Relaxed structures: Pbca ZnSb(100) on I-42d SiO2(001)

2 cells of ZnSb(100) on 5 of SiO2(001), with [01-1] along [120]; the film is strained by +0.4% and −4.6% in the plane and +1.9% along its normal. The learned potential PET-MAD placed the film on the substrate, for up to three pairs of terminations. DFT then relaxed up to 6 Å on each side of the interface, with the rest of the substrate held and the rest of the film rigid, and the same atoms of each slab alone.

The interface (100 O, 64 Sb, 50 Si and 64 Zn atoms), relaxed in r2SCAN+rVV10:
278
Lattice="4.8856 9.7713 0 -9.7713 4.8856 0 0 0 57.6" pbc="T T F"
O -2.706 3.161 7.224
O -7.592 8.046 7.224
O -2.706 8.046 7.224
O 2.179 8.046 7.224
O -2.706 12.932 7.224
Si -7.086 4.274 8.111
Si -2.2 4.274 8.111
Si -7.086 9.159 8.111
Si -2.2 9.159 8.111
Si 2.685 9.16 8.111
O -5.567 4.529 8.527
O -0.682 4.529 8.527
O -5.567 9.415 8.527
O -0.682 9.415 8.527
O 4.204 9.415 8.527
O -7.985 5.303 8.971
O -3.099 5.303 8.971
O 1.787 5.303 8.971
O -3.099 10.188 8.971
O 1.787 10.188 8.971
Si -9.439 5.085 9.65
Si -4.553 5.085 9.65
Si 0.332 5.085 9.65
Si -4.553 9.971 9.65
Si 0.332 9.971 9.65
O -0.257 1.563 10.265
O -5.143 6.449 10.265
O -0.258 6.449 10.265
O -5.143 11.335 10.265
O -0.258 11.335 10.265
O -4.333 3.999 10.825
O 0.553 3.999 10.825
O -4.333 8.884 10.825
O 0.553 8.884 10.825
O -4.333 13.77 10.825
Si -4.828 2.606 11.459
Si 0.057 2.606 11.459
Si -4.828 7.492 11.459
Si 0.057 7.492 11.459
Si -4.828 12.377 11.459
O -1.257 2.931 12.326
O -6.142 7.817 12.326
O -1.257 7.817 12.326
O 3.629 7.817 12.326
O -1.257 12.702 12.326
O -3.687 1.95 12.389
O -8.572 6.836 12.389
O -3.687 6.836 12.389
O 1.199 6.835 12.389
O -3.687 11.721 12.389
Si -2.443 2.443 13.292
Si -7.329 7.329 13.292
Si -2.443 7.329 13.292
Si 2.443 7.329 13.292
Si -2.443 12.214 13.292
O -1.916 1.221 14.204
O -2.97 3.664 14.204
O -6.801 6.107 14.204
O -1.916 6.107 14.204
O 2.97 6.107 14.204
O -7.856 8.55 14.204
O -2.97 8.55 14.204
O 1.916 8.55 14.204
O -1.916 10.993 14.204
O -2.97 13.436 14.204
Si -7.329 4.886 15.116
Si -2.443 4.886 15.116
Si 2.443 4.886 15.116
Si -2.443 9.771 15.116
Si 2.443 9.771 15.116
O -6.107 4.359 16.029
O -1.221 4.359 16.029
O -8.55 5.413 16.029
O -3.664 5.413 16.029
O 1.221 5.413 16.029
O -6.107 9.244 16.029
O -1.221 9.244 16.029
O 3.664 9.244 16.029
O -3.664 10.299 16.029
O 1.221 10.299 16.029
Si 0 0 16.941
Si -4.886 4.886 16.941
Si 0 4.886 16.941
Si -4.886 9.771 16.941
Si 0 9.771 16.941
O -0.527 1.221 17.853
O -4.359 3.664 17.853
O 0.527 3.664 17.853
O -5.413 6.107 17.853
O -0.527 6.107 17.853
O -4.359 8.55 17.853
O 0.527 8.55 17.853
O -5.413 10.993 17.853
O -0.527 10.993 17.853
O -4.359 13.435 17.853
Si -4.886 2.443 18.765
Si 0 2.443 18.765
Si -4.886 7.329 18.765
Si 0 7.329 18.765
Si -4.886 12.214 18.765
O 1.222 6.708 19.596
O -3.616 6.829 19.614
O 3.615 7.847 19.616
O -1.276 12.701 19.62
O -1.227 2.897 19.697
O -8.548 6.825 19.68
O -1.19 7.875 19.686
O -3.716 2.075 19.81
O -6.069 7.675 19.822
O -3.736 11.82 19.806
Si -2.353 7.163 20.541
Si 2.462 7.167 20.504
Si -2.361 12.054 20.614
Si -2.374 2.333 20.676
Si -7.348 7.179 20.696
O -1.827 5.763 21.136
O -1.962 10.578 21.139
O -6.757 10.741 21.259
O 2.865 10.676 21.338
O -7.112 5.851 21.587
O 1.923 8.24 21.561
O -7.765 8.36 21.714
O -2.712 8.133 21.767
O -2.469 3.361 21.912
O -2.459 13.022 21.897
Si -2.623 9.649 22.287
Si 2.199 9.611 22.342
Si -2.378 4.897 22.383
Si 2.328 4.903 22.379
Si -7.375 4.675 22.661
O -4.103 10.058 22.702
O -3.894 5.333 22.782
O 0.988 5.566 22.942
O 0.784 10.058 22.985
O -8.842 4.684 23.368
O -0.289 7.699 23.606
O 3.212 9.356 23.565
O -6.449 9.688 23.641
O -1.755 9.818 23.639
O -1.42 5.212 23.658
O -6.254 4.823 23.827
O -5.158 12.032 23.825
Si -0.1 6.132 23.983
Si -0.271 9.282 23.96
Si -5.032 10.413 23.968
Si -4.648 4.763 24.118
Si -5.164 13.622 24.066
O -4.173 3.301 24.511
O -4.654 9.895 25.441
O 0.237 6.048 25.562
Sb -7.757 7.371 25.967
Sb -3.56 6.197 26.054
Zn -4.162 2.553 26.211
Sb 0.319 9.798 26.381
Zn -6.393 9.507 26.523
Sb -5.125 13.842 26.547
Zn -1.209 5.237 26.695
Zn -3.844 8.695 26.861
Zn 0.697 7.286 27.156
Zn -2.914 12.837 27.456
Zn -6.848 5.705 27.749
Zn -1.285 1.195 27.799
Sb 3.186 6.901 27.85
Sb -2.065 10.417 27.822
Sb 0.138 3.319 27.881
Sb -4.518 4.411 28.015
Sb -5.497 8.187 29.148
Sb -1.067 6.892 29.229
Sb 1.771 10.516 29.52
Sb -8.409 4.529 29.646
Zn 1.873 4.05 29.897
Zn -2.598 4.852 29.935
Zn -0.659 11.332 30.014
Zn -5.008 12.119 30.045
Zn -1.907 9.071 30.429
Zn 0.443 1.943 30.517
Zn -4.983 5.954 30.496
Zn 2.356 8.23 30.558
Sb 0.896 6.155 31.112
Sb -4.329 9.838 31.132
Sb -1.961 2.626 31.217
Sb -6.302 3.764 31.265
Sb -3.142 6.212 32.506
Sb -7.611 7.428 32.507
Sb 4.187 8.655 32.506
Sb -0.282 9.871 32.507
Zn -3.702 2.161 33.184
Zn -0.727 5.433 33.177
Zn -6.145 9.489 33.184
Zn -3.17 12.761 33.177
Zn -1.325 1.163 33.647
Zn -6.742 5.219 33.649
Zn 0.586 7.662 33.649
Zn -3.768 8.491 33.647
Sb 0.14 3.224 34.322
Sb -4.33 4.442 34.324
Sb 2.998 6.885 34.324
Sb -2.303 10.553 34.322
Sb -8.411 4.448 35.663
Sb -1.083 6.891 35.663
Sb -5.544 8.104 35.666
Sb 1.784 10.547 35.666
Zn 1.812 3.996 36.336
Zn -2.545 4.826 36.336
Zn -0.631 11.325 36.336
Zn -4.988 12.155 36.336
Zn 0.498 1.769 36.81
Zn -4.921 5.823 36.805
Zn 2.408 8.266 36.805
Zn -1.945 9.098 36.81
Sb -1.917 2.55 37.483
Sb -6.39 3.763 37.475
Sb 0.938 6.206 37.475
Sb -4.36 9.878 37.483
Sb -3.142 6.212 38.821
Sb -7.611 7.428 38.822
Sb 4.187 8.655 38.821
Sb -0.282 9.871 38.822
Zn -3.702 2.161 39.499
Zn -0.727 5.433 39.492
Zn -6.145 9.489 39.499
Zn -3.17 12.761 39.492
Zn -1.325 1.163 39.962
Zn -6.742 5.219 39.964
Zn 0.586 7.662 39.964
Zn -3.768 8.491 39.962
Sb 0.14 3.224 40.637
Sb -4.33 4.442 40.639
Sb 2.998 6.885 40.639
Sb -2.303 10.553 40.637
Sb -8.411 4.448 41.978
Sb -1.083 6.891 41.978
Sb -5.544 8.104 41.981
Sb 1.784 10.547 41.981
Zn 1.812 3.996 42.651
Zn -2.545 4.826 42.651
Zn -0.631 11.325 42.651
Zn -4.988 12.155 42.651
Zn 0.498 1.769 43.125
Zn -4.921 5.823 43.12
Zn 2.408 8.266 43.12
Zn -1.945 9.098 43.125
Sb -1.917 2.55 43.798
Sb -6.39 3.763 43.79
Sb 0.938 6.206 43.79
Sb -4.36 9.878 43.798
Sb -3.142 6.212 45.136
Sb -7.611 7.428 45.137
Sb 4.187 8.655 45.136
Sb -0.282 9.871 45.137
Zn -3.71 2.143 45.831
Zn -0.746 5.453 45.82
Zn -6.152 9.472 45.831
Zn -3.189 12.781 45.82
Zn -1.344 1.157 46.289
Zn -6.775 5.217 46.288
Zn 0.553 7.659 46.288
Zn -3.786 8.486 46.289
Sb 0.164 3.267 46.94
Sb -4.301 4.438 46.941
Sb 3.027 6.881 46.941
Sb -2.279 10.596 46.94
Sb -8.347 4.395 48.419
Sb -1.019 6.838 48.419
Sb -5.541 8.203 48.418
Sb 1.787 10.646 48.418
Zn 1.824 4.38 48.739
Zn -2.309 4.552 48.739
Zn -0.619 11.708 48.739
Zn -4.752 11.88 48.739
Zn -0.036 1.569 49.061
Zn -5.473 5.678 49.06
Zn 1.855 8.121 49.06
Zn -2.479 8.897 49.061
Sb -1.968 2.579 50.407
Sb -6.419 3.715 50.41
Sb 0.91 6.158 50.41
Sb -4.411 9.908 50.407

The strained slab of Pbca ZnSb(100) alone (64 Sb and 64 Zn atoms), relaxed in r2SCAN+rVV10:
128
Lattice="4.8856 9.7713 0 -9.7713 4.8856 0 0 0 38.4" pbc="T T F"
Sb -3.164 6.236 6.921
Sb -7.62 7.397 6.92
Sb 4.165 8.679 6.921
Sb -0.291 9.839 6.92
Zn -1.221 5.283 8.297
Zn -6.638 9.324 8.298
Zn 0.69 11.767 8.298
Zn -3.664 12.611 8.297
Zn -1.119 0.855 8.602
Zn -6.771 5.6 8.602
Zn 0.558 8.043 8.602
Zn -3.562 8.183 8.602
Sb 0.187 3.165 8.882
Sb -4.34 4.534 8.884
Sb 2.988 6.977 8.884
Sb -2.255 10.493 8.882
Sb -8.377 4.509 10.458
Sb -1.048 6.952 10.458
Sb -5.5 8.093 10.459
Sb 1.828 10.535 10.459
Zn 1.755 3.966 10.992
Zn -2.604 4.835 10.995
Zn -0.688 11.294 10.992
Zn -5.047 12.163 10.995
Zn 0.439 1.8 11.543
Zn -4.96 5.776 11.539
Zn 2.369 8.219 11.539
Zn -2.003 9.128 11.543
Sb -1.94 2.609 12.236
Sb -6.376 3.701 12.235
Sb 0.952 6.144 12.235
Sb -4.382 9.937 12.236
Sb -3.159 6.209 13.538
Sb -7.628 7.425 13.539
Sb 4.17 8.652 13.538
Sb -0.3 9.868 13.539
Zn -3.72 2.158 14.216
Zn -0.744 5.43 14.208
Zn -6.162 9.487 14.216
Zn -3.187 12.758 14.208
Zn -1.342 1.16 14.678
Zn -6.76 5.216 14.68
Zn 0.569 7.659 14.68
Zn -3.785 8.488 14.678
Sb 0.122 3.222 15.353
Sb -4.347 4.439 15.356
Sb 2.981 6.882 15.356
Sb -2.32 10.55 15.353
Sb -8.429 4.445 16.694
Sb -1.1 6.888 16.694
Sb -5.561 8.101 16.697
Sb 1.767 10.544 16.697
Zn 1.795 3.993 17.368
Zn -2.563 4.823 17.368
Zn -0.648 11.322 17.368
Zn -5.006 12.152 17.368
Zn 0.481 1.766 17.842
Zn -4.938 5.82 17.837
Zn 2.39 8.263 17.837
Zn -1.962 9.095 17.842
Sb -1.935 2.547 18.515
Sb -6.408 3.76 18.507
Sb 0.921 6.203 18.507
Sb -4.378 9.876 18.515
Sb -3.159 6.209 19.853
Sb -7.628 7.425 19.854
Sb 4.17 8.652 19.853
Sb -0.3 9.868 19.854
Zn -3.72 2.158 20.531
Zn -0.744 5.43 20.523
Zn -6.162 9.487 20.531
Zn -3.187 12.758 20.523
Zn -1.342 1.16 20.993
Zn -6.76 5.216 20.995
Zn 0.569 7.659 20.995
Zn -3.785 8.488 20.993
Sb 0.122 3.222 21.668
Sb -4.347 4.439 21.671
Sb 2.981 6.882 21.671
Sb -2.32 10.55 21.668
Sb -8.429 4.445 23.009
Sb -1.1 6.888 23.009
Sb -5.561 8.101 23.012
Sb 1.767 10.544 23.012
Zn 1.795 3.993 23.683
Zn -2.563 4.823 23.683
Zn -0.648 11.322 23.683
Zn -5.006 12.152 23.683
Zn 0.481 1.766 24.157
Zn -4.938 5.82 24.152
Zn 2.39 8.263 24.152
Zn -1.962 9.095 24.157
Sb -1.935 2.547 24.83
Sb -6.408 3.76 24.822
Sb 0.921 6.203 24.822
Sb -4.378 9.876 24.83
Sb -3.159 6.209 26.168
Sb -7.628 7.425 26.169
Sb 4.17 8.652 26.168
Sb -0.3 9.868 26.169
Zn -3.727 2.14 26.862
Zn -0.763 5.45 26.852
Zn -6.17 9.469 26.862
Zn -3.206 12.779 26.852
Zn -1.361 1.154 27.321
Zn -6.793 5.214 27.319
Zn 0.536 7.656 27.319
Zn -3.804 8.483 27.321
Sb 0.146 3.264 27.972
Sb -4.319 4.435 27.972
Sb 3.01 6.878 27.972
Sb -2.297 10.593 27.972
Sb -5.558 8.2 29.45
Sb 1.77 10.643 29.45
Sb -8.365 4.392 29.45
Sb -1.036 6.835 29.45
Zn 1.807 4.377 29.771
Zn -2.326 4.549 29.771
Zn -0.636 11.705 29.771
Zn -4.769 11.877 29.771
Zn -0.054 1.566 30.093
Zn -5.491 5.675 30.092
Zn 1.838 8.118 30.092
Zn -2.496 8.894 30.093
Sb -1.985 2.576 31.439
Sb -6.436 3.712 31.442
Sb 0.893 6.155 31.442
Sb -4.428 9.905 31.439
